Relaxed structures: Pm-3m ScF3(110) on Aem2 Bi2TeO5(100)

4 cells of ScF3(110) on 2 of Bi2TeO5(100), with [1-10] along [001]; the film is strained by +1.9% and −3.6% in the plane and +2.2% along its normal. The learned potential PET-MAD placed the film on the substrate, for up to three pairs of terminations. DFT then relaxed up to 6 Å on each side of the interface, with the rest of the substrate held and the rest of the film rigid, and the same atoms of each slab alone.

The strained slab of Pm-3m ScF3(110) alone (84 F and 28 Sc atoms), relaxed in r2SCAN+rVV10:
112
Lattice="5.4944 0 0 0 16.4394 0 0 0 34.56" pbc="T T F"
F 1.174 2.05 6.944
F 1.167 6.158 6.941
F 5.085 10.272 6.997
F 5.09 14.376 6.994
Sc 0.448 2.052 8.617
Sc 0.448 6.155 8.616
Sc 0.423 10.274 8.62
F 0.668 12.323 8.65
Sc 0.423 14.372 8.62
F 0.229 4.103 8.671
F 0.447 8.215 8.737
F 0.449 16.43 8.737
F 4.282 1.978 9.789
F 4.284 6.225 9.79
F 2.099 10.202 9.784
F 2.097 14.441 9.786
F 1.669 2.143 10.158
F 1.671 6.061 10.155
F 4.723 10.368 10.179
F 4.72 14.274 10.175
Sc 3.189 2.046 11.46
F 3.272 4.1 11.473
Sc 3.189 6.154 11.46
F 3.185 8.21 11.473
Sc 3.182 10.267 11.46
F 3.097 12.32 11.475
Sc 3.182 14.372 11.46
F 3.186 16.43 11.474
F 1.812 2.044 12.918
F 4.559 2.044 12.918
F 1.812 6.154 12.918
F 4.559 6.154 12.918
F 1.812 10.264 12.918
F 4.559 10.264 12.918
F 1.812 14.374 12.918
F 4.559 14.374 12.918
Sc 0.438 2.044 14.375
F 0.438 4.099 14.375
Sc 0.438 6.154 14.375
F 0.438 8.209 14.375
Sc 0.438 10.264 14.375
F 0.438 12.319 14.375
Sc 0.438 14.374 14.375
F 0.438 16.429 14.375
F 1.812 2.044 15.831
F 4.559 2.044 15.831
F 1.812 6.154 15.831
F 4.559 6.154 15.831
F 1.812 10.264 15.831
F 4.559 10.264 15.831
F 1.812 14.374 15.831
F 4.559 14.374 15.831
Sc 3.186 2.044 17.288
F 3.186 4.099 17.288
Sc 3.186 6.154 17.288
F 3.186 8.209 17.288
Sc 3.186 10.264 17.288
F 3.186 12.319 17.288
Sc 3.186 14.374 17.288
F 3.186 16.429 17.288
F 1.812 2.044 18.745
F 4.559 2.044 18.745
F 1.812 6.154 18.745
F 4.559 6.154 18.745
F 1.812 10.264 18.745
F 4.559 10.264 18.745
F 1.812 14.374 18.745
F 4.559 14.374 18.745
Sc 0.438 2.044 20.201
F 0.438 4.099 20.201
Sc 0.438 6.154 20.201
F 0.438 8.209 20.201
Sc 0.438 10.264 20.201
F 0.438 12.319 20.201
Sc 0.438 14.374 20.201
F 0.438 16.429 20.201
F 1.812 2.044 21.658
F 4.559 2.044 21.658
F 1.812 6.154 21.658
F 4.559 6.154 21.658
F 1.812 10.264 21.658
F 4.559 10.264 21.658
F 1.812 14.374 21.658
F 4.559 14.374 21.658
Sc 3.182 2.039 23.113
F 3.207 4.097 23.099
Sc 3.182 6.149 23.113
F 3.207 8.207 23.099
Sc 3.182 10.259 23.113
F 3.207 12.317 23.099
Sc 3.182 14.369 23.113
F 3.207 16.426 23.099
F 1.662 2.047 24.425
F 1.662 6.157 24.425
F 1.662 10.267 24.425
F 1.662 14.377 24.425
F 4.278 2.047 24.775
F 4.278 6.157 24.775
F 4.278 10.267 24.775
F 4.278 14.377 24.775
F 0.271 4.102 25.901
F 0.271 8.212 25.901
F 0.271 12.322 25.901
F 0.271 16.432 25.901
Sc 0.43 2.046 25.954
Sc 0.43 6.156 25.954
Sc 0.43 10.266 25.954
Sc 0.43 14.376 25.954
F 1.12 2.054 27.649
F 1.12 6.164 27.649
F 1.12 10.274 27.649
F 1.12 14.384 27.649
